Relaxed surfaces of ISbGeSn4 (F222)

Miller indices refer to the conventional cell with roughly a = 6.5 Å, b = 12.8 Å, c = 22.1 Å. A slab's termination, or an adsorbate's site, needn't be the most stable one. Unless it was free, the lattice is the bulk crystal's, which may come from another functional.

A (011) slab (4 Ge, 4 I, 4 Sb and 16 Sn atoms), relaxed in r2SCAN with the first 10 atoms held:
28
Lattice="6.5894 0 0 0 12.7435 0 0 0 25.3215" pbc="T T F"
Sn 0.313 10.2 11.032
Sn 4.518 3.986 11.238
Sb 0 2.048 11.477
Ge 4.942 8.454 11.457
I 3.295 0 12.661
I 1.647 6.372 12.661
Sb 0 10.696 13.844
Ge 4.942 4.289 13.864
Sn 4.518 8.757 14.084
Sn 0.313 2.543 14.289
I 6.363 10.061 7.588
Ge 1.87 1.06 8.092
Sb 3.084 7.447 8.138
Sn 3.596 12.285 9.424
Sn 6.448 12.544 9.513
Sn 1.35 5.843 9.7
Sn 5.141 6.382 9.864
Sn 2.138 3.064 9.974
Sn 2.945 9.556 10.1
Sn 2.905 3.314 15.257
Sn 2.135 9.675 15.417
Sn 5.181 6.38 15.476
Sn 6.408 0.104 15.708
Sn 3.564 0.541 15.853
Sn 1.165 7.167 16.511
Ge 1.889 11.757 17.204
Sb 3.211 5.333 17.332
I 0.121 8.12 18.906

A (011) slab (8 Ge, 8 I, 8 Sb and 32 Sn atoms), relaxed in r2SCAN:
56
Lattice="12.7435 0 0 0 13.1787 0 0 0 25.3215" pbc="T T F"
I 7.853 4.982 6.485
I 1.542 9.915 6.508
Ge 10.595 8.154 7.841
Sb 4.206 6.663 7.962
Sb 4.15 0.151 8.201
Ge 10.557 1.461 8.151
Sn 8.943 6.212 8.803
Sn 2.426 8.708 8.885
Sn 9.147 12.851 9.472
Sn 2.629 2.056 9.57
Sn 9.479 9.99 9.64
Sn 9.481 3.526 9.655
Sn 12.589 7.689 9.713
Sn 12.644 1.117 9.915
Sn 6.375 7.005 9.869
Sn 6.394 0.415 10.014
Sn 3.18 4.872 10
Sn 3.202 11.228 10.017
Sn 7.019 3.018 11.025
Sn 7.034 9.514 11.05
Sn 0.721 5.478 11.3
Sn 0.749 11.916 11.275
Ge 5.402 5.116 11.404
Sb 11.674 9.713 11.443
Ge 5.41 11.6 11.422
Sb 11.659 3.247 11.483
I 3.181 1.65 12.661
I 9.553 6.58 12.661
I 3.181 8.265 12.661
I 9.553 13.12 12.661
Sb 7.447 3.247 13.838
Ge 0.961 5.116 13.917
Sb 7.432 9.713 13.878
Ge 0.952 11.6 13.899
Sn 5.642 5.478 14.022
Sn 5.614 11.916 14.047
Sn 12.087 3.018 14.296
Sn 12.072 9.514 14.271
Sn 12.712 0.415 15.307
Sn 3.183 4.872 15.321
Sn 3.16 11.228 15.305
Sn 6.462 1.117 15.406
Sn 12.731 7.005 15.453
Sn 6.517 7.689 15.608
Sn 9.625 3.526 15.666
Sn 9.627 9.99 15.681
Sn 3.733 2.056 15.751
Sn 9.959 12.851 15.849
Sn 3.937 8.708 16.436
Sn 10.163 6.212 16.519
Sb 2.213 0.151 17.12
Ge 8.549 1.461 17.171
Sb 2.157 6.663 17.36
Ge 8.511 8.154 17.48
I 11.253 4.982 18.836
I 4.82 9.915 18.813

A (011) slab (4 Ge, 4 I, 4 Sb and 16 Sn atoms), relaxed in r2SCAN with the first 11 atoms held:
28
Lattice="6.5894 0 0 0 12.7435 0 0 0 24.1382" pbc="T T F"
Sn 5.366 0.033 9.917
Sn 6.276 6.504 10.157
Sn 3.608 7.01 11.032
Sn 1.224 0.796 11.238
Ge 1.647 5.264 11.457
Sb 3.295 11.601 11.477
I 4.942 3.181 12.661
I 0 9.553 12.661
Sb 3.295 7.505 13.844
Ge 1.647 1.099 13.864
Sn 1.224 5.567 14.084
I 1.584 12.666 7.608
I 3.068 6.723 7.66
Ge 5.763 10.964 7.965
Sb 6.437 4.399 8.126
Sn 3.419 9.346 9.341
Sn 4.577 2.733 9.365
Sn 0.521 9.208 9.502
Sn 1.811 3.179 9.852
Sn 3.684 12.164 14.219
Sn 6.267 0.011 15.253
Sn 5.449 6.532 15.389
Sn 1.865 3.181 15.455
Sn 3.18 9.715 15.64
Sn 4.641 3.774 15.735
Sn 0.336 10.014 15.851
Sb 6.402 2.155 17.216
Ge 5.17 8.586 17.213

A (011) slab (4 Ge, 4 I, 4 Sb and 16 Sn atoms), relaxed in r2SCAN with the first 11 atoms held:
28
Lattice="6.5894 0 0 0 12.7435 0 0 0 24.1382" pbc="T T F"
Sn 5.366 0.033 9.917
Sn 6.276 6.504 10.157
Sn 3.608 7.01 11.032
Sn 1.224 0.796 11.238
Ge 1.647 5.264 11.457
Sb 3.295 11.601 11.477
I 4.942 3.181 12.661
I 0 9.553 12.661
Sb 3.295 7.505 13.844
Ge 1.647 1.099 13.864
Sn 1.224 5.567 14.084
I 3.448 1.559 6.432
I 3.083 6.932 7.563
Sb 6.483 4.439 8.071
Ge 5.134 10.704 8.101
Sn 4.449 2.565 8.819
Sn 0.302 9.194 9.354
Sn 3.156 9.326 9.453
Sn 1.837 3.199 9.823
Sn 3.673 12.15 14.23
Sn 6.261 0.011 15.236
Sn 1.846 3.178 15.449
Sn 5.446 6.518 15.373
Sn 4.643 3.738 15.594
Sn 3.178 9.702 15.652
Sn 0.324 9.991 15.773
Sb 6.372 2.153 17.187
Ge 5.188 8.569 17.203

A (013) slab (8 Ge, 8 I, 8 Sb and 32 Sn atoms), relaxed in r2SCAN with the first 24 atoms held:
56
Lattice="6.5894 0 0 0 22.0831 0 0 0 26.112" pbc="T T F"
Sn 5.366 6.933 10.661
Sn 2.981 18.179 10.819
Sn 0.313 19.056 11.325
Sn 1.224 8.253 11.423
I 4.942 11.031 11.463
Sn 1.224 13.808 11.503
I 3.295 22.072 11.463
Sn 0.313 3.006 11.602
Sn 2.981 3.882 12.107
Sn 5.366 15.129 12.265
Sb 3.295 6.694 12.6
Ge 4.942 17.756 12.565
Ge 1.647 9.829 13.547
Sb 0 20.891 13.512
Sn 2.071 12.456 13.847
Sn 6.276 1.62 14.005
Sn 3.608 2.496 14.51
I 0 5.513 14.649
Sn 4.518 13.777 14.609
I 1.647 16.554 14.649
Sn 4.518 19.332 14.689
Sn 3.608 8.53 14.787
Sn 6.276 9.406 15.293
Sn 2.071 20.652 15.451
I 3.017 6.257 7.085
Sb 6.167 9.737 7.093
Ge 2.072 20.789 7.063
I 5.157 17.201 7.189
Sn 3.214 13.839 7.781
Sn 4.877 2.947 7.876
Sn 3.946 19.466 8.423
Sn 4.155 8.385 8.519
Sn 2.902 0.833 8.573
Sn 5.408 12.045 8.653
Sn 0.006 20.499 8.879
Sn 1.688 9.756 9.075
Sb 0.188 1.254 9.347
Ge 1.389 12.403 9.251
Ge 4.955 4.265 10.288
Sb 3.275 15.351 10.302
Ge 1.66 1.237 15.824
Sb 6.569 12.234 15.81
Sb 3.483 4.248 16.765
Ge 4.684 15.182 16.861
Sn 4.983 17.829 17.037
Sn 3.301 7.086 17.233
Sn 6.197 4.669 17.539
Sn 2.113 15.54 17.459
Sn 0.86 19.201 17.593
Sn 0.651 8.12 17.689
Sn 1.582 2.556 18.236
Sn 6.509 13.746 18.331
I 1.862 10.385 18.923
Ge 5.367 6.796 19.049
Sb 2.873 17.848 19.019
I 6.312 21.328 19.027

A (012) slab (6 Ge, 6 I, 6 Sb and 24 Sn atoms), relaxed in r2SCAN with the first 15 atoms held:
42
Lattice="6.5894 0 0 3.2947 16.8633 0 0 0 27.3298" pbc="T T F"
I 3.295 0 11.579
Ge 8.237 12.417 11.846
Sn 5.366 6.97 12.103
Sn 6.903 2.936 12.285
Sn 2.981 3.701 12.947
Sn 7.813 8.123 13.101
Sb 3.295 15.316 13.367
I 4.942 10.843 13.665
Sb 3.295 6.37 13.962
Sn 7.813 13.563 14.229
Sn 6.276 1.121 14.383
Sn 3.608 1.886 15.045
Sn 5.366 14.716 15.226
Ge 8.237 9.269 15.484
I 6.589 4.822 15.751
I 8.309 12.806 6.497
Ge 5.357 16.437 7.046
Sn 7.204 14.832 8.12
Sn 4.85 3.61 8.627
Sn 3.26 15.814 8.743
Sn 2.886 1.392 8.908
Sb 6.38 10.399 9.007
Sb 6.754 1.664 9.727
I 1.834 6.492 10.003
Sn 6.285 13.051 10.183
Sn 3.648 13.946 10.873
Sn 4.58 9.451 10.954
Sn 8.376 9.903 11.012
Ge 4.943 4.434 11.236
Ge 1.654 0.408 16.114
Sn 8.405 11.761 16.343
Sn 3.641 7.77 16.432
Sn 6.235 8.777 17.144
Sn 4.384 12.77 17.103
Sb 3.451 3.212 17.603
Sn 6.191 3.447 18.394
Sb 6.465 11.366 18.455
Sn 3.188 5.924 18.559
Sn 1.591 1.245 18.748
Sn 6.99 6.634 18.957
I 3.406 14.535 19.056
Ge 5.237 5.237 20.286

A (001) slab (4 Ge, 4 I, 4 Sb and 16 Sn atoms), relaxed in r2SCAN:
28
Lattice="6.5894 0 0 0 12.7528 0 0 0 25.3135" pbc="T T F"
I 6.505 1.287 7.351
Sn 3.516 2.6 8.01
Sn 3.398 10.267 8.119
Sb 6.37 6.403 9.346
Sn 0.872 3.305 9.376
Sb 3.256 0.074 9.508
Sn 5.748 9.198 9.55
Ge 1.724 9.625 10.15
Ge 4.948 3.181 10.232
Sn 1.956 7.103 11.12
Sn 5.365 0.732 11.318
Sn 4.447 5.571 11.272
Sn 1.257 11.981 11.379
I 5.02 9.561 12.628
I 1.678 3.168 12.651
Sn 1.259 7.14 13.881
Sn 4.441 0.797 14
Sn 5.369 5.634 13.954
Sn 1.951 12.016 14.143
Ge 4.959 3.183 15.045
Ge 1.721 9.495 15.111
Sn 5.749 9.923 15.717
Sb 3.256 6.294 15.756
Sn 0.894 3.055 15.867
Sb 6.368 12.716 15.921
Sn 3.396 8.855 17.141
Sn 3.529 3.777 17.266
I 6.505 5.095 17.893
